Relaxed structures from a DFT study of the aqueous cleavage of the Si-Si bond of Si(SiH3)(OH)2-SiH3 (a cluster model of silicon) by water (helped by H3PO4); 3 further explicit waters

They can include metastable forms and fragments. Learned potentials proposed many of the starting structures.

The reactants' complex (19 H, 10 O, 1 P and 3 Si atoms, singlet), relaxed in B3LYP-D4 in a continuum of water:
33
pbc="F F F"
O 0.471 -0.239 -1.927
Si -1.14 -0.052 -1.561
O -1.237 0.738 -0.091
Si -2.184 -2.162 -1.385
Si -2.014 1.341 -3.242
O 0.272 -1.913 2.178
O 3.202 1.602 -0.048
P 2.236 0.777 0.866
O 1.894 -0.576 0.32
O 0.936 1.641 1.099
O 3.004 0.768 2.22
O 2.22 1.844 -2.436
O -2.212 -0.559 2.039
O 1.844 -0.665 3.994
H 1.043 -0.528 -1.165
H -3.028 -1.073 1.93
H -3.585 -2.027 -0.904
H -2.204 -2.817 -2.72
H -1.437 -3.034 -0.439
H -3.475 1.525 -3.037
H -1.796 0.738 -4.583
H -1.354 2.674 -3.203
H -0.608 -1.483 2.14
H 0.776 -1.521 1.431
H 2.872 1.72 -1.008
H 2.836 1.616 -3.149
H -2.378 0.025 2.797
H 1.556 1.114 -2.418
H 1.19 -1.159 3.426
H 0.108 1.321 0.623
H -1.666 0.275 0.679
H 2.552 0.221 2.97
H 1.31 -0.135 4.607

The products' complex (19 H, 10 O, 1 P and 3 Si atoms, singlet), relaxed in B3LYP-D4 in a continuum of water:
33
pbc="F F F"
O -1.342 0.452 -1.226
Si -0.199 0.456 -2.382
O 0.36 1.98 -2.734
Si -1.024 -0.648 -4.273
Si -0.146 -3.175 0.82
O 1.966 3.28 -0.883
O -0.494 1.167 1.197
P 0.92 0.966 1.651
O 1.819 2.23 1.458
O 1.599 -0.25 0.906
O 1.094 0.661 3.163
O -2.531 -0.227 2.423
O 1.136 -0.28 -1.713
O -0.65 -0.833 4.264
H 0.994 -3.2 -0.128
H -0.211 2.598 -3.218
H -1.499 -2.004 -3.897
H -2.154 0.12 -4.857
H 0.052 -0.773 -5.291
H -1.095 -2.105 0.436
H 0.348 -2.946 2.198
H -0.845 -4.485 0.767
H 1.403 2.833 -1.558
H 2.872 3.219 -1.225
H -1.081 0.731 -0.305
H -1.853 0.278 1.915
H 1.863 2.623 0.512
H -2.765 -0.974 1.85
H -1.436 -0.696 3.669
H 1.445 -0.286 -0.082
H 1.973 -0.281 -2.204
H 0.394 0.048 3.616
H -0.913 -0.482 5.13

An intermediate (19 H, 10 O, 1 P and 3 Si atoms, singlet), relaxed in B3LYP-D4 in a continuum of water:
33
pbc="F F F"
O -0.027 1.61 -0.108
Si -1.066 0.814 -1.089
O -0.658 -0.773 -1.277
Si -1.306 1.859 -3.173
Si 1.89 -1.16 -3.143
O -0.185 -2.234 0.781
O -1.8 -1.43 2.582
P -1.624 -0.067 3.163
O -2.217 0.11 4.614
O -0.124 0.365 3.282
O -2.425 1.053 2.424
O 1.719 -0.826 1.828
O -2.465 0.874 -0.186
O 2.564 0.797 -0.15
H 0.935 1.383 -0.145
H 0.14 -0.965 -1.946
H 0.026 1.985 -3.82
H -1.885 3.219 -3.006
H -2.197 1.069 -4.064
H 2.614 -2.478 -3.37
H 2.005 -0.599 -4.551
H 3.08 -0.398 -2.546
H -0.41 -1.698 -0.066
H 0.66 -1.803 1.143
H -0.891 -1.978 1.48
H -1.792 -0.43 5.304
H 0.57 -0.1 2.713
H 2.132 -0.243 1.137
H 2.444 -1.232 2.328
H -3.288 0.505 -0.543
H -2.456 0.983 1.418
H 3.282 1.435 -0.012
H 2.757 0.354 -1.002

An intermediate (19 H, 10 O, 1 P and 3 Si atoms, singlet), relaxed in B3LYP-D4 in a continuum of water:
33
pbc="F F F"
O -2.054 0.219 0.441
Si -1.283 0.597 -1.023
O 0.193 1.44 -0.916
Si -1.75 -0.717 -2.931
Si -2.681 2.484 -1.648
O 2.135 1.31 0.819
O -1.246 -0.382 2.915
P 0.333 -0.546 3.012
O 1.024 0.797 3
O 0.79 -1.526 1.958
O 0.532 -1.12 4.487
O 2.125 -1.361 -1.857
O -0.153 -1.018 -0.509
O 3.119 -1.093 0.684
H -2.812 0.783 0.654
H 0.149 2.382 -1.146
H -2.366 0.106 -4.009
H -0.554 -1.393 -3.506
H -2.736 -1.774 -2.566
H -2.863 3.558 -0.62
H -4.059 2.032 -2.013
H -2.143 3.168 -2.864
H 1.662 1.159 1.751
H 1.396 1.327 0.124
H -1.553 -0.195 1.981
H 2.213 -2.243 -2.249
H 2.651 0.45 0.678
H 2.673 -1.38 -1.04
H 0.163 -2.009 4.629
H 0.149 -1.179 0.429
H 0.661 -1.156 -1.074
H 2.355 -1.396 1.244
H 3.931 -1.322 1.161
